Relaxed structures: Pnma SrHfO3(001) on P42/mnm SnO2(100)

1 cell of SrHfO3(001) on 3 of SnO2(100), with [100] along [01-1]; the film is strained by +0.8% and −3.7% in the plane and +1.1% along its normal. The learned potential PET-MAD placed the film on the substrate, for up to three pairs of terminations. DFT then relaxed up to 6 Å on each side of the interface, with the rest of the substrate held and the rest of the film rigid, and the same atoms of each slab alone.

The interface (14 Hf, 90 O, 24 Sn and 14 Sr atoms), relaxed in r2SCAN+rVV10:
142
Lattice="3.2048 4.7519 0 -6.4097 4.7519 0 0 0 53.76" pbc="T T F"
O -0.001 1.725 7.317
O -3.206 6.477 7.317
O -0.001 6.477 7.317
Sn -1.603 2.321 8.351
Sn -4.808 7.073 8.351
Sn -1.603 7.073 8.351
O -3.205 3.425 9.21
O 0 3.425 9.21
O -3.205 8.177 9.21
O -4.809 5.725 9.868
O -1.604 5.725 9.868
O 1.601 5.725 9.868
Sn -0.001 0.005 10.753
Sn -3.206 4.757 10.753
Sn -0.001 4.757 10.753
O -4.809 3.822 11.66
O -1.604 3.822 11.66
O 1.601 3.822 11.66
O 0 1.451 12.212
O -3.205 6.203 12.212
O 0 6.203 12.212
Sn -1.602 2.376 13.125
Sn 1.602 2.376 13.125
Sn -1.602 7.128 13.125
O -3.205 3.299 14.048
O 0 3.3 14.048
O -3.205 8.052 14.048
O -4.807 5.676 14.577
O -1.602 5.676 14.577
O 1.602 5.676 14.577
Sn 0 0 15.501
Sn -3.205 4.752 15.501
Sn 0 4.752 15.501
O -4.807 3.828 16.424
O -1.602 3.828 16.424
O 1.602 3.828 16.424
O 0 1.452 16.953
O -3.205 6.204 16.953
O 0 6.204 16.953
Sn -1.602 2.376 17.877
Sn 1.602 2.376 17.877
Sn -1.602 7.128 17.877
O -3.205 3.299 18.8
O 0 3.3 18.8
O -3.205 8.052 18.8
O -4.807 5.676 19.329
O -1.602 5.676 19.329
O 1.602 5.676 19.329
Sn 0 0 20.253
Sn -3.205 4.752 20.253
Sn 0 4.752 20.253
O -4.811 3.814 21.15
O -1.596 3.814 21.167
O 1.601 3.848 21.175
O 0.027 1.459 21.726
O -3.232 6.205 21.707
O -0.001 6.168 21.713
Sn -1.585 2.338 22.613
Sn -1.629 7.113 22.604
Sn 1.607 2.447 22.653
O -3.196 3.275 23.423
O -3.197 8.141 23.509
O -0.025 3.325 23.613
O -1.64 5.682 24.069
O -4.771 5.801 24.118
O 1.61 5.726 24.172
Sn -3.241 4.657 24.837
Sn -6.369 4.8 25.063
Sn -0.022 4.781 25.076
O -4.763 3.758 25.735
O -1.805 3.939 26.04
O 1.651 3.886 26.079
O -0.261 5.994 26.64
O 0.374 1.188 26.725
O -3.158 6.297 27.687
Hf 1.462 2.576 27.753
Hf -1.565 5.014 27.898
Sr -1.627 1.487 28.074
Sr -4.92 3.826 28.097
O -0.241 3.513 28.256
O 2.3 4.01 29.125
O -2.665 3.884 29.3
O -0.729 6.029 29.41
O -5.39 6.171 29.499
O -1.833 8.296 30.609
Sr 0.04 3.778 30.735
Hf -0.021 0.208 30.81
Hf -3.283 2.627 30.846
Sr -3.232 6.165 30.774
O -1.531 1.583 30.978
O 2.352 3.551 32.098
O -1.042 6.193 32.227
O -2.809 3.863 32.395
O -5.522 5.834 32.447
O -0.121 3.714 33.283
Hf 1.528 2.596 33.731
Sr -4.95 3.683 33.705
Hf -1.677 4.971 33.73
Sr -1.609 1.511 33.757
O -3.236 6.223 34.176
O 2.167 4.111 35.012
O -0.545 6.079 35.064
O -2.147 3.703 35.307
O 0.567 1.733 35.36
O -4.839 3.846 36.195
Hf -0.075 0.22 36.642
Hf -3.28 2.595 36.642
Sr -0.007 3.885 36.617
Sr -3.348 6.058 36.669
O -1.722 1.34 37.088
O -3.918 8.21 37.925
O -1.206 6.239 37.976
O -2.809 3.863 38.218
O -5.522 5.834 38.27
O -0.121 3.714 39.106
Sr -4.95 3.683 39.528
Sr -1.609 1.511 39.58
Hf 1.528 2.596 39.554
Hf -1.677 4.971 39.553
O -3.236 6.223 39.999
O 2.167 4.111 40.835
O -0.545 6.079 40.887
O -2.147 3.703 41.13
O 0.567 1.733 41.183
O -4.879 3.791 42.02
Hf -0.047 0.255 42.48
Hf -3.293 2.577 42.476
Sr -0.031 3.867 42.48
Sr -3.285 6.096 42.461
O -1.709 1.358 42.904
O -4.036 8.167 43.608
O -2.699 4.074 43.777
O -1.043 6.338 44.022
O -5.576 5.831 44.163
O -0.108 3.731 45.197
Hf 1.696 2.75 45.321
Sr -1.659 1.41 45.399
Hf -1.88 4.765 45.394
Sr -4.896 3.717 45.512
O -3.238 6.199 45.85
O 2.496 4.195 46.334
O -2.692 3.338 46.426

The strained slab of Pnma SrHfO3(001) alone (14 Hf, 42 O and 14 Sr atoms), relaxed in r2SCAN+rVV10:
70
Lattice="3.2048 4.7519 0 -6.4097 4.7519 0 0 0 33.6" pbc="T T F"
O -0.674 6.613 7.037
O 0.558 1.027 7.082
O -0.113 3.771 7.595
Sr -1.664 1.486 7.926
Sr -4.897 3.811 8.038
Hf 1.362 2.46 8.099
Hf -1.486 5.187 8.056
O -3.262 6.205 8.242
O 2.226 4.124 9.262
O -2.323 3.599 9.393
O -0.709 5.874 9.698
O 0.671 1.791 9.803
O -4.847 3.861 10.528
Hf -0.101 0.207 10.951
Hf -3.274 2.63 10.963
Sr -0.06 3.841 10.97
Sr -3.319 6.096 10.958
O -1.679 1.427 11.396
O -3.943 8.232 12.222
O -1.201 6.317 12.363
O -2.807 3.888 12.536
O -5.52 5.859 12.588
O -0.119 3.739 13.424
Sr -4.948 3.708 13.846
Sr -1.607 1.536 13.898
Hf 1.53 2.621 13.872
Hf -1.675 4.995 13.871
O -3.234 6.247 14.317
O 2.169 4.135 15.153
O -0.543 6.104 15.205
O -2.145 3.728 15.448
O 0.569 1.758 15.501
O -4.837 3.871 16.336
Hf -0.073 0.245 16.783
Hf -3.278 2.619 16.783
Sr -0.005 3.91 16.758
Sr -3.346 6.083 16.809
O -1.72 1.365 17.229
O -1.204 6.264 18.116
O -3.916 8.234 18.066
O -2.807 3.888 18.359
O -5.52 5.859 18.411
O -0.119 3.739 19.247
Sr -1.607 1.536 19.72
Hf 1.53 2.621 19.695
Sr -4.948 3.708 19.669
Hf -1.675 4.995 19.694
O -3.234 6.247 20.14
O 2.169 4.135 20.976
O -0.543 6.104 21.028
O 0.569 1.758 21.324
O -2.145 3.728 21.271
O -4.877 3.816 22.161
Hf -0.044 0.28 22.621
Hf -3.291 2.602 22.617
Sr -0.029 3.892 22.621
Sr -3.283 6.121 22.602
O -1.707 1.383 23.045
O -4.034 8.192 23.749
O -2.697 4.099 23.918
O -1.041 6.363 24.163
O -5.574 5.856 24.304
O -0.106 3.756 25.338
Sr -1.657 1.435 25.54
Hf 1.698 2.775 25.462
Hf -1.878 4.79 25.535
Sr -4.894 3.742 25.653
O -3.236 6.223 25.991
O 2.498 4.22 26.475
O -2.69 3.363 26.567

The interface (14 Hf, 90 O, 24 Sn and 14 Sr atoms), relaxed in r2SCAN+rVV10:
142
Lattice="3.2048 4.7519 0 -6.4097 4.7519 0 0 0 53.76" pbc="T T F"
O -0.001 1.725 7.386
O -3.206 6.477 7.386
O -0.001 6.477 7.386
Sn -1.603 2.321 8.421
Sn -4.808 7.073 8.421
Sn -1.603 7.073 8.421
O -3.205 3.425 9.28
O 0 3.425 9.28
O -3.205 8.177 9.28
O -4.809 5.725 9.938
O -1.604 5.725 9.938
O 1.601 5.725 9.938
Sn -0.001 0.005 10.823
Sn -3.206 4.757 10.823
Sn -0.001 4.757 10.823
O -4.809 3.822 11.73
O -1.604 3.822 11.73
O 1.601 3.822 11.73
O 0 1.451 12.282
O -3.205 6.203 12.282
O 0 6.203 12.282
Sn -1.602 2.376 13.194
Sn 1.602 2.376 13.194
Sn -1.602 7.128 13.194
O -3.205 3.299 14.118
O 0 3.3 14.118
O -3.205 8.052 14.118
O -4.807 5.676 14.647
O -1.602 5.676 14.647
O 1.602 5.676 14.647
Sn 0 0 15.57
Sn -3.205 4.752 15.57
Sn 0 4.752 15.57
O -4.807 3.828 16.494
O -1.602 3.828 16.494
O 1.602 3.828 16.494
O 0 1.452 17.023
O -3.205 6.204 17.023
O 0 6.204 17.023
Sn -1.602 2.376 17.947
Sn 1.602 2.376 17.947
Sn -1.602 7.128 17.947
O -3.205 3.299 18.87
O 0 3.3 18.87
O -3.205 8.052 18.87
O -4.807 5.676 19.399
O -1.602 5.676 19.399
O 1.602 5.676 19.399
Sn 0 0 20.323
Sn -3.205 4.752 20.323
Sn 0 4.752 20.323
O -4.811 3.822 21.229
O 1.601 3.818 21.228
O -1.598 3.847 21.259
O -0.038 1.449 21.785
O -3.193 6.187 21.771
O 0.028 6.217 21.771
Sn -4.819 7.108 22.647
Sn -1.624 2.432 22.749
Sn -1.573 7.102 22.679
O 0.028 3.309 23.614
O -3.263 3.386 23.615
O -3.186 8.003 23.558
O -4.835 5.681 24.102
O -1.519 5.696 24.197
O 1.578 5.768 24.212
Sn -3.216 9.457 24.92
Sn -3.19 4.871 25.113
Sn 0.005 4.652 25.152
O -1.801 3.598 25.914
O 1.731 3.886 25.943
O -4.954 4.32 26.297
O -3.171 6.344 26.482
O -0.234 5.249 27.069
O 0.096 2 27.51
Hf -4.519 5.866 27.893
Sr -1.35 7.172 27.917
Hf -1.253 3.541 27.951
Sr 1.883 4.716 28.202
O -2.999 4.45 28.399
O -1.958 2.078 29.34
O -3.987 7.188 29.34
O -5.489 4.726 29.373
O -0.305 4.301 29.596
O -1.421 6.858 30.419
Sr 0.254 2.174 30.819
Sr -2.85 4.672 30.846
Hf 0.276 5.845 30.876
Hf -2.887 8.192 30.874
O 1.936 4.678 31.265
O -2.314 2.568 32.182
O -4.987 4.511 32.218
O -3.396 6.916 32.439
O -0.683 4.946 32.491
O 0.326 2.313 33.327
Sr -1.254 7.097 33.749
Hf -1.323 3.432 33.775
Sr 1.814 4.517 33.8
Hf -4.528 5.809 33.774
O -2.968 4.557 34.22
O -1.962 1.917 35.056
O -5.659 4.701 35.108
O -0.362 4.294 35.404
O -4.057 7.077 35.351
O -1.365 6.933 36.239
Sr 0.212 2.143 36.661
Sr -2.857 4.721 36.712
Hf 0.28 5.808 36.685
Hf -2.925 8.185 36.686
O 1.927 4.687 37.132
O -2.286 2.57 37.968
O -4.999 4.541 38.019
O -0.683 4.946 38.314
O -3.396 6.916 38.262
O 0.326 2.313 39.15
Hf -1.323 3.432 39.598
Sr 1.814 4.517 39.623
Hf -4.528 5.809 39.597
Sr -1.254 7.097 39.572
O -2.968 4.557 40.043
O -1.962 1.917 40.879
O -5.659 4.701 40.931
O -0.362 4.294 41.226
O -4.057 7.077 41.174
O -1.381 6.919 42.098
Sr 0.226 2.137 42.514
Sr -2.835 4.745 42.488
Hf 0.269 5.781 42.528
Hf -2.953 8.166 42.537
O 1.986 4.775 42.984
O -2.187 2.638 43.662
O -4.934 4.622 43.721
O -3.546 7.003 44.11
O -0.612 4.895 44.154
O 0.363 2.401 45.444
Hf -1.519 3.277 45.39
Hf -4.641 5.568 45.411
Sr 1.724 4.531 45.48
Sr -1.451 6.915 45.572
O -2.8 4.837 45.916
O -2.403 1.859 46.347
O -5.694 4.263 46.361

The strained slab of Pnma SrHfO3(001) alone (14 Hf, 42 O and 14 Sr atoms), relaxed in r2SCAN+rVV10:
70
Lattice="3.2048 4.7519 0 -6.4097 4.7519 0 0 0 33.6" pbc="T T F"
O -0.247 4.994 7.138
O -3.37 7.349 7.125
O 0.147 2.024 7.569
Sr 2.01 4.702 7.909
Sr -1.164 7.085 8.002
Hf -1.131 3.583 8.099
O -3.004 4.48 8.057
Hf -4.422 6.051 8.078
O -2.039 1.98 9.335
O -5.503 4.627 9.387
O -0.452 4.224 9.818
O -4.138 7.018 9.756
O -1.441 6.832 10.487
Sr 0.179 2.113 10.997
Sr -2.88 4.721 10.971
Hf 0.279 5.834 10.963
Hf -2.905 8.199 10.955
O 1.94 4.707 11.389
O -2.318 2.577 12.258
O -4.997 4.519 12.319
O -0.686 4.948 12.606
O -3.4 6.918 12.554
O 0.322 2.316 13.442
Hf -1.327 3.434 13.89
Sr 1.81 4.519 13.915
Hf -4.532 5.811 13.889
Sr -1.258 7.099 13.864
O -2.972 4.559 14.335
O -1.966 1.919 15.171
O -5.663 4.703 15.223
O -0.366 4.296 15.518
O -4.061 7.079 15.466
O -1.369 6.935 16.354
Sr 0.208 2.145 16.776
Sr -2.86 4.724 16.827
Hf 0.276 5.81 16.8
Hf -2.928 8.187 16.8
O 1.924 4.689 17.247
O -2.29 2.572 18.083
O -5.002 4.543 18.134
O -0.686 4.948 18.429
O -3.4 6.918 18.377
O 0.322 2.316 19.265
Hf -1.327 3.434 19.713
Sr 1.81 4.519 19.738
Hf -4.532 5.811 19.712
Sr -1.258 7.099 19.686
O -2.972 4.559 20.158
O -1.966 1.919 20.994
O -5.663 4.703 21.046
O -0.366 4.296 21.341
O -4.061 7.079 21.289
O -1.385 6.921 22.213
Sr 0.222 2.139 22.629
Sr -2.838 4.747 22.603
Hf 0.266 5.783 22.643
Hf -2.957 8.168 22.652
O 1.983 4.778 23.099
O -2.191 2.64 23.777
O -4.937 4.625 23.836
O -3.55 7.005 24.225
O -0.616 4.897 24.268
Hf -1.523 3.279 25.505
Hf -4.645 5.57 25.526
O 0.359 2.403 25.558
Sr 1.72 4.533 25.595
Sr -1.455 6.917 25.687
O -2.803 4.839 26.031
O -2.406 1.861 26.462
O -5.697 4.265 26.476
